Relaxed crystal structures

WMoB4 (P-6m2), relaxed in r2SCAN:
{"group": "P-6m2", "cell": {"a": 3.013, "c": 13.935}, "sites": [["Mo", "2h", "1/3", "2/3", 0.1136], ["W", "2i", "2/3", "1/3", 0.3854], ["B", "1a", 0, 0, 0], ["B", "1e", "2/3", "1/3", 0], ["B", "1b", 0, 0, 0.5], ["B", "1d", "1/3", "2/3", 0.5], ["B", "2h", "1/3", "2/3", 0.273], ["B", "2i", "2/3", "1/3", 0.227]]}

TiMo2B6 (R-3m), relaxed in r2SCAN:
{"group": "R-3m", "cell": {"a": 3.016, "c": 30.518}, "sites": [["Ti", "3a", 0, 0, 0], ["Mo", "6c", 0, 0, 0.1044], ["B", "6c", 0, 0, 0.1769], ["B", "6c", 0, 0, 0.2805], ["B", "6c", 0, 0, 0.3851]]}

VMo2B6 (R-3m), relaxed in r2SCAN:
{"group": "R-3m", "cell": {"a": 3.007, "c": 29.869}, "sites": [["V", "3a", 0, 0, 0], ["Mo", "6c", 0, 0, 0.1029], ["B", "6c", 0, 0, 0.1772], ["B", "6c", 0, 0, 0.2826], ["B", "6c", 0, 0, 0.3831]]}

TiWMoB6 (R3m), relaxed in r2SCAN:
{"group": "R3m", "cell": {"a": 3.014, "c": 30.54}, "sites": [["Ti", "3a", 0, 0, 0], ["Mo", "3a", 0, 0, 0.1042], ["W", "3a", 0, 0, 0.8952], ["B", "3a", 0, 0, 0.1769], ["B", "3a", 0, 0, 0.8229], ["B", "3a", 0, 0, 0.2804], ["B", "3a", 0, 0, 0.7195], ["B", "3a", 0, 0, 0.3851], ["B", "3a", 0, 0, 0.6148]]}

MoReB4 (P-6m2), relaxed in r2SCAN:
{"group": "P-6m2", "cell": {"a": 2.905, "c": 7.611}, "sites": [["Re", "1c", "1/3", "2/3", 0], ["Mo", "1f", "2/3", "1/3", 0.5], ["B", "2h", "1/3", "2/3", 0.2903], ["B", "2i", "2/3", "1/3", 0.2028]]}

MoB2 (P63/mmc), no spin, relaxed in r2SCAN:
{"group": "P6_3/mmc", "cell": {"a": 2.922, "c": 7.724}, "sites": [["Mo", "2c", "1/3", "2/3", 0.25], ["B", "4f", "1/3", "2/3", 0.5405]]}

WMoReB6 (P3m1), relaxed in r2SCAN:
{"group": "P3m1", "cell": {"a": 2.978, "c": 10.701}, "sites": [["Re", "1b", "1/3", "2/3", 0], ["Mo", "1c", "2/3", "1/3", 0.3506], ["W", "1c", "2/3", "1/3", 0.6492], ["B", "1b", "1/3", "2/3", 0.2045], ["B", "1b", "1/3", "2/3", 0.7948], ["B", "1c", "2/3", "1/3", 0.1398], ["B", "1c", "2/3", "1/3", 0.8594], ["B", "1a", 0, 0, 0.4999], ["B", "1b", "1/3", "2/3", 0.4998]]}

MoCrReB6 (P3m1), relaxed in r2SCAN:
{"group": "P3m1", "cell": {"a": 2.94, "c": 10.41}, "sites": [["Re", "1b", "1/3", "2/3", 0], ["Mo", "1c", "2/3", "1/3", 0.3622], ["Cr", "1c", "2/3", "1/3", 0.6512], ["B", "1b", "1/3", "2/3", 0.2112], ["B", "1b", "1/3", "2/3", 0.7896], ["B", "1c", "2/3", "1/3", 0.1458], ["B", "1c", "2/3", "1/3", 0.8547], ["B", "1a", 0, 0, 0.5183], ["B", "1b", "1/3", "2/3", 0.5163]]}

MoCrReB6 (P3m1), no spin, relaxed in r2SCAN:
{"group": "P3m1", "cell": {"a": 2.94, "c": 10.403}, "sites": [["Re", "1b", "1/3", "2/3", 0], ["Mo", "1c", "2/3", "1/3", 0.3623], ["Cr", "1c", "2/3", "1/3", 0.6512], ["B", "1b", "1/3", "2/3", 0.2114], ["B", "1b", "1/3", "2/3", 0.7894], ["B", "1c", "2/3", "1/3", 0.1458], ["B", "1c", "2/3", "1/3", 0.8547], ["B", "1a", 0, 0, 0.5186], ["B", "1b", "1/3", "2/3", 0.5169]]}

VMoReB6 (P3m1), relaxed in r2SCAN:
{"group": "P3m1", "cell": {"a": 2.943, "c": 10.573}, "sites": [["Re", "1b", "1/3", "2/3", 0], ["Mo", "1c", "2/3", "1/3", 0.3565], ["V", "1c", "2/3", "1/3", 0.6491], ["B", "1b", "1/3", "2/3", 0.2078], ["B", "1b", "1/3", "2/3", 0.7927], ["B", "1c", "2/3", "1/3", 0.1435], ["B", "1c", "2/3", "1/3", 0.8546], ["B", "1a", 0, 0, 0.5133], ["B", "1b", "1/3", "2/3", 0.5083]]}

TaMoReB6 (P3m1), no spin, relaxed in r2SCAN:
{"group": "P3m1", "cell": {"a": 2.984, "c": 10.874}, "sites": [["Re", "1b", "1/3", "2/3", 0], ["Mo", "1c", "2/3", "1/3", 0.3449], ["Ta", "1c", "2/3", "1/3", 0.6461], ["B", "1b", "1/3", "2/3", 0.2018], ["B", "1b", "1/3", "2/3", 0.7995], ["B", "1c", "2/3", "1/3", 0.1382], ["B", "1c", "2/3", "1/3", 0.8592], ["B", "1a", 0, 0, 0.4946], ["B", "1b", "1/3", "2/3", 0.4916]]}

TiMoReB6 (R3m), no spin, relaxed in r2SCAN:
{"group": "R3m", "cell": {"a": 3.006, "c": 30.368}, "sites": [["Ti", "3a", 0, 0, 0], ["Mo", "3a", 0, 0, 0.1059], ["Re", "3a", 0, 0, 0.8953], ["B", "3a", 0, 0, 0.1789], ["B", "3a", 0, 0, 0.8235], ["B", "3a", 0, 0, 0.2808], ["B", "3a", 0, 0, 0.7203], ["B", "3a", 0, 0, 0.386], ["B", "3a", 0, 0, 0.6162]]}

VMoOsB6 (P3m1), no spin, relaxed in r2SCAN:
{"group": "P3m1", "cell": {"a": 2.947, "c": 10.489}, "sites": [["Os", "1b", "1/3", "2/3", 0], ["Mo", "1c", "2/3", "1/3", 0.3543], ["V", "1c", "2/3", "1/3", 0.6505], ["B", "1b", "1/3", "2/3", 0.2096], ["B", "1b", "1/3", "2/3", 0.7904], ["B", "1c", "2/3", "1/3", 0.1417], ["B", "1c", "2/3", "1/3", 0.8543], ["B", "1a", 0, 0, 0.5141], ["B", "1b", "1/3", "2/3", 0.5084]]}

TiMoCrB6 (R3m), no spin, relaxed in r2SCAN:
{"group": "R3m", "cell": {"a": 2.984, "c": 29.651}, "sites": [["Ti", "3a", 0, 0, 0], ["Mo", "3a", 0, 0, 0.1086], ["Cr", "3a", 0, 0, 0.8988], ["B", "3a", 0, 0, 0.183], ["B", "3a", 0, 0, 0.8287], ["B", "3a", 0, 0, 0.2786], ["B", "3a", 0, 0, 0.7212], ["B", "3a", 0, 0, 0.3871], ["B", "3a", 0, 0, 0.6124]]}
